Relaxed structures from a DFT study of the reaction O-TaCl4* + H2O → O-TaCl3(OH)* + HCl (co-reactant's ligand exchange; following O-H* + TaCl5 → O-TaCl4* + HCl; the grafted Ta is bonded to one O and one OH of the surface) on α-cristobalite SiO2(101) with 4.9 single silanols per nm²

They can include metastable forms and reference structures, such as a clean host or a free molecule. Learned potentials proposed many of the starting structures, and made any amorphous part.

A slab (Cl3H16O65Si32Ta), relaxed in r2SCAN+rVV10 with the first 40 atoms held:
117
Lattice="12.8567 0 0 -2.0524 12.6918 0 0 0 25" pbc="T T F"
H 7.08 2.814 6
H 3.353 5.987 6
H -0.375 9.16 6
H 8.755 12.333 6
H 1.73 0.184 6.474
H 10.859 3.357 6.474
H 7.132 6.53 6.474
H 3.405 9.703 6.474
O 5.86 1.102 7.332
O 2.133 4.275 7.332
O 11.262 7.448 7.332
O 7.535 10.621 7.332
Si 6.589 2.542 7.355
Si 2.862 5.715 7.355
Si -0.866 8.888 7.355
Si 8.264 12.061 7.355
Si 2.254 0.294 7.843
O 9.266 0.518 7.774
Si 11.383 3.467 7.843
O 5.539 3.691 7.774
Si 7.656 6.64 7.843
O 1.812 6.864 7.774
Si 3.929 9.813 7.843
O 10.942 10.037 7.774
O 0 2.816 7.898
O 9.129 5.989 7.898
O 5.402 9.162 7.898
O 1.675 12.335 7.898
Si 5.232 0.017 8.345
O 2.383 1.84 8.29
Si 1.505 3.19 8.345
O 11.512 5.013 8.29
Si 10.634 6.363 8.345
O 7.785 8.186 8.29
Si 6.907 9.536 8.345
O 4.058 11.358 8.29
O 7.806 2.577 8.414
O 4.078 5.75 8.414
O 0.351 8.923 8.414
O 9.48 12.096 8.414
Si 5.376 4.889 8.849
Si 9.106 1.719 8.855
O 10.407 2.675 8.865
O 6.677 5.846 8.864
Si 1.652 8.063 8.85
O 2.949 9.026 8.863
Si 10.784 11.238 8.854
O -0.775 12.199 8.861
O 5.232 0.687 9.814
O 1.513 3.859 9.808
O 10.619 7.004 9.827
O 6.917 10.19 9.82
O 5.172 4.273 10.326
O 1.485 7.468 10.342
O 8.93 1.137 10.358
O 10.648 10.66 10.358
Si 0.83 3.662 11.25
Si 4.553 0.496 11.257
O 0.037 2.25 11.253
O 9.186 5.409 11.339
Si 9.973 6.825 11.297
O 5.471 8.557 11.272
Si 6.27 9.96 11.275
O 1.71 11.773 11.26
O 3.562 1.709 11.617
O -0.171 4.884 11.571
O 8.979 8.056 11.623
O 5.236 11.17 11.604
Si 5.674 4.52 11.846
Si 9.415 1.381 11.887
Si 1.963 7.708 11.871
Si -1.756 10.926 11.894
O 7.129 3.875 12.086
O 5.826 6.097 12.127
O 10.879 0.773 12.167
O 9.516 2.948 12.232
O 3.43 7.102 12.153
O 2.085 9.296 12.162
O -0.288 10.324 12.224
O -1.632 12.506 12.197
O 5.741 0.484 12.361
Si 12.429 1.175 12.381
O 2.001 3.705 12.361
Si 8.653 4.306 12.406
O 11.165 6.869 12.389
Si 4.994 7.452 12.364
O 7.432 10.02 12.39
Si 1.275 10.667 12.354
Si -0.386 5.989 12.744
Si 5.01 12.333 12.691
O 8.352 0.59 12.845
Si 3.31 2.848 12.757
O 4.611 3.808 12.838
O 0.9 6.972 12.836
Si 8.769 9.179 12.785
O 10.034 10.185 12.844
O 5.393 7.985 13.842
O 1.717 11.288 13.812
O -0.177 1.817 13.854
O 8.746 4.874 13.916
H 0.739 1.809 14.17
O 2.909 2.188 14.177
O -0.726 5.266 14.156
O 8.592 8.529 14.249
O 4.626 11.618 14.158
H 9.61 5.137 14.254
H -0.324 4.414 14.35
H 7.744 8.106 14.426
H 4.699 8.334 14.422
H 3.576 1.645 14.641
H 5.356 11.307 14.708
O 4.798 0.674 15.329
Cl 3.016 9.106 15.473
Ta 2.63 11.451 15.452
H 5.435 1.197 15.826
Cl 0.83 11.374 16.818
Cl 4.32 11.602 17.114

A slab (Cl3H16O65Si32Ta), relaxed in r2SCAN+rVV10 with the first 40 atoms held:
117
Lattice="12.8567 0 0 -2.0524 12.6918 0 0 0 25" pbc="T T F"
H 7.08 2.814 6
H 3.353 5.987 6
H -0.375 9.16 6
H 8.755 12.333 6
H 1.73 0.184 6.474
H 10.859 3.357 6.474
H 7.132 6.53 6.474
H 3.405 9.703 6.474
O 5.86 1.102 7.332
O 2.133 4.275 7.332
O 11.262 7.448 7.332
O 7.535 10.621 7.332
Si 6.589 2.542 7.355
Si 2.862 5.715 7.355
Si -0.866 8.888 7.355
Si 8.264 12.061 7.355
Si 2.254 0.294 7.843
O 9.266 0.518 7.774
Si 11.383 3.467 7.843
O 5.539 3.691 7.774
Si 7.656 6.64 7.843
O 1.812 6.864 7.774
Si 3.929 9.813 7.843
O 10.942 10.037 7.774
O 0 2.816 7.898
O 9.129 5.989 7.898
O 5.402 9.162 7.898
O 1.675 12.335 7.898
Si 5.232 0.017 8.345
O 2.383 1.84 8.29
Si 1.505 3.19 8.345
O 11.512 5.013 8.29
Si 10.634 6.363 8.345
O 7.785 8.186 8.29
Si 6.907 9.536 8.345
O 4.058 11.358 8.29
O 7.806 2.577 8.414
O 4.078 5.75 8.414
O 0.351 8.923 8.414
O 9.48 12.096 8.414
Si 5.38 4.897 8.848
Si 10.775 11.238 8.845
Si 9.103 1.72 8.853
O 10.411 2.669 8.866
O 6.683 5.849 8.862
Si 1.649 8.065 8.856
O 2.952 9.02 8.864
O -0.775 12.189 8.869
O 5.226 0.621 9.848
O 1.55 3.789 9.842
O 10.682 7 9.823
O 6.969 10.174 9.82
O 5.193 4.344 10.349
O 10.522 10.659 10.33
O 8.888 1.168 10.356
O 1.448 7.5 10.357
O 9.298 5.284 11.243
O 5.494 8.513 11.22
Si 4.631 0.388 11.333
O 0.137 2.125 11.318
Si 0.932 3.545 11.308
Si 10.052 6.717 11.275
Si 6.309 9.911 11.261
O 1.797 11.659 11.357
O -0.101 4.739 11.632
O 9.002 7.89 11.625
O 5.311 11.129 11.588
O 3.628 1.591 11.72
Si 11.07 10.781 11.841
Si 9.412 1.324 11.878
Si 5.726 4.549 11.864
Si 1.971 7.652 11.884
O -0.308 10.148 11.924
O 10.889 0.677 12.009
O 7.194 3.903 12.035
O 3.455 7.042 12.034
Si 12.421 1.021 12.34
O 9.554 2.872 12.329
O 5.86 6.11 12.278
O 2.071 9.208 12.328
O -1.655 12.336 12.298
O 5.827 0.393 12.42
O 2.083 3.545 12.436
Si 8.731 4.261 12.37
O 11.223 6.74 12.388
Si 4.983 7.464 12.35
O 7.466 9.887 12.388
Si 1.188 10.558 12.371
Si 3.452 2.764 12.838
O 4.692 3.79 12.828
Si -0.326 5.868 12.777
O 0.966 6.834 12.848
Si 8.775 9.017 12.767
O 10.064 9.994 12.826
Si 5.089 12.212 12.768
O 8.411 0.522 12.854
O 8.983 4.896 13.848
O 5.222 8.106 13.826
O -0.221 1.541 13.893
O 1.184 11.18 13.871
H 8.659 5.786 14.032
H 4.933 9.014 13.99
H -0.375 2.467 14.119
O 4.895 11.35 14.129
O -0.577 5.115 14.196
O 8.542 8.271 14.193
O 3.398 2.205 14.345
H 11.377 5.169 14.53
H 7.647 8.333 14.543
H 2.711 1.593 14.629
H 0.772 0.668 14.794
H 4.267 11.66 14.797
O 1.52 0.201 15.268
Cl -0.608 9.385 15.29
Ta 0.457 11.399 15.629
Cl 2.608 11.939 16.344
Cl -0.145 11.238 17.875
